Relaxed crystal structures

Sm2Te3 (Pnma), relaxed in HSE06+D3:
{"group": "Pnma", "cell": {"a": 11.971, "b": 4.278, "c": 11.622}, "sites": [["Sm", "4c", 0.0183, 0.25, 0.1883], ["Sm", "4c", 0.1978, 0.25, 0.497], ["Te", "4c", 0.119, 0.25, 0.9427], ["Te", "4c", 0.2756, 0.25, 0.1997], ["Te", "4c", 0.4587, 0.25, 0.8778]]}

SmSbS3 (Pnma), relaxed in HSE06+D3:
{"group": "Pnma", "cell": {"a": 10.756, "b": 3.878, "c": 10.251}, "sites": [["Sb", "4c", 0.0307, 0.25, 0.182], ["Sm", "4c", 0.1962, 0.25, 0.5021], ["S", "4c", 0.1173, 0.25, 0.9461], ["S", "4c", 0.265, 0.25, 0.2062], ["S", "4c", 0.4575, 0.25, 0.8755]]}

SmSbOSe2 (Pnma), relaxed in HSE06+D3:
{"group": "Pnma", "cell": {"a": 28.237, "b": 3.939, "c": 3.965}, "sites": [["Sm", "4c", 0.2089, 0.25, 0.2657], ["Sb", "4c", 0.0667, 0.75, 0.7675], ["Se", "4c", 0.0544, 0.25, 0.2237], ["Se", "4c", 0.1559, 0.75, 0.7663], ["O", "4c", 0.2499, 0.25, 0.7659]]}

SmInS3 (Pnma), relaxed in HSE06+D3:
{"group": "Pnma", "cell": {"a": 7.735, "b": 3.901, "c": 13.285}, "sites": [["Sm", "4c", 0.4021, 0.25, 0.8295], ["In", "4c", 0.1631, 0.25, 0.0583], ["S", "4c", 0.3239, 0.25, 0.2186], ["S", "4c", 0.1466, 0.25, 0.487], ["S", "4c", 0.026, 0.25, 0.8801]]}

SmInS3 (Pnma), relaxed in HSE06+D3:
{"group": "Pnma", "cell": {"a": 7.827, "b": 3.778, "c": 13.852}, "sites": [["Sm", "4c", 0.3541, 0.25, 0.8086], ["In", "4c", 0.1881, 0.25, 0.0496], ["S", "4c", 0.3563, 0.25, 0.2066], ["S", "4c", 0.1551, 0.25, 0.458], ["S", "4c", -0.0026, 0.25, 0.8832]]}

SmRhS3 (Pnma), relaxed in r2SCAN:
{"group": "Pnma", "cell": {"a": 7.782, "b": 3.769, "c": 12.694}, "sites": [["Sm", "4c", 0.4067, 0.25, 0.8277], ["Rh", "4c", 0.173, 0.25, 0.0474], ["S", "4c", 0.315, 0.25, 0.2141], ["S", "4c", 0.1529, 0.25, 0.4961], ["S", "4c", -0.0042, 0.25, 0.8973]]}

SmRhS3 (Pnma), relaxed in HSE06+D3:
{"group": "Pnma", "cell": {"a": 7.538, "b": 3.714, "c": 12.557}, "sites": [["Sm", "4c", 0.3964, 0.25, 0.8281], ["Rh", "4c", 0.1726, 0.25, 0.0498], ["S", "4c", 0.3208, 0.25, 0.2138], ["S", "4c", 0.1513, 0.25, 0.4986], ["S", "4c", -0.0006, 0.25, 0.8955]]}

SmRhSe3 (Pnma), relaxed in r2SCAN:
{"group": "Pnma", "cell": {"a": 8.158, "b": 3.94, "c": 13.248}, "sites": [["Sm", "4c", 0.4014, 0.25, 0.8286], ["Rh", "4c", 0.1739, 0.25, 0.0462], ["Se", "4c", 0.3178, 0.25, 0.2137], ["Se", "4c", 0.1501, 0.25, 0.4964], ["Se", "4c", -0.0057, 0.25, 0.8959]]}

SmScS3 (Pnma), relaxed in HSE06+D3:
{"group": "Pnma", "cell": {"a": 7.756, "b": 3.738, "c": 13.779}, "sites": [["Sm", "4c", 0.3653, 0.25, 0.8043], ["Sc", "4c", 0.1872, 0.25, 0.043], ["S", "4c", 0.3455, 0.25, 0.2051], ["S", "4c", 0.1573, 0.25, 0.4546], ["S", "4c", -0.001, 0.25, 0.8884]]}

SmInS3 (Pnma), relaxed in HSE06+D3:
{"group": "Pnma", "cell": {"a": 11.541, "b": 3.837, "c": 9.512}, "sites": [["In", "4c", -0.004, 0.25, 0.1898], ["Sm", "4c", 0.1957, 0.25, 0.5072], ["S", "4c", 0.1211, 0.25, 0.9838], ["S", "4c", 0.2982, 0.25, 0.22], ["S", "4c", 0.4506, 0.25, 0.864]]}

SmGaS3 (Pnma), relaxed in r2SCAN:
{"group": "Pnma", "cell": {"a": 11.546, "b": 3.834, "c": 9.703}, "sites": [["Ga", "4c", 0.0228, 0.25, 0.2248], ["Sm", "4c", 0.2035, 0.25, 0.541], ["S", "4c", 0.121, 0.25, 0.0305], ["S", "4c", 0.3303, 0.25, 0.2507], ["S", "4c", 0.4362, 0.25, 0.87]]}

SmInS3 (Pmc21), relaxed in HSE06+D3:
{"group": "Pmc2_1", "cell": {"a": 3.96, "b": 8.233, "c": 6.834}, "sites": [["Sm", "2a", 0, 0.1131, 0], ["In", "2b", 0.5, 0.3469, 0.4324], ["S", "2a", 0, 0.248, 0.611], ["S", "2b", 0.5, 0.0372, 0.2795], ["S", "2b", 0.5, 0.367, 0.0643]]}

SmInS3 (Pnma), relaxed in HSE06+D3:
{"group": "Pnma", "cell": {"a": 7.135, "b": 9.357, "c": 6.435}, "sites": [["Sm", "4c", 0.1072, 0.25, 0.4561], ["In", "4a", 0, 0, 0], ["S", "4c", 0.451, 0.25, 0.6506], ["S", "8d", 0.1781, 0.5659, 0.6714]]}

SmInS3 (P21/m), relaxed in HSE06+D3:
{"group": "P2_1/m", "cell": {"a": 10.671, "b": 3.861, "c": 10.964, "beta": 107.99}, "sites": [["Sm", "2e", 0.0573, 0.25, 0.2012], ["Sm", "2e", 0.683, 0.25, 0.0082], ["In", "2e", 0.1604, 0.25, 0.5823], ["In", "2e", 0.4446, 0.25, 0.3392], ["S", "2e", 0.1123, 0.25, 0.9588], ["S", "2e", 0.3933, 0.25, 0.5569], ["S", "2e", 0.4854, 0.25, 0.1255], ["S", "2e", 0.7311, 0.25, 0.7665], ["S", "2e", 0.8128, 0.25, 0.2644], ["S", "2e", 0.9219, 0.25, 0.5938]]}
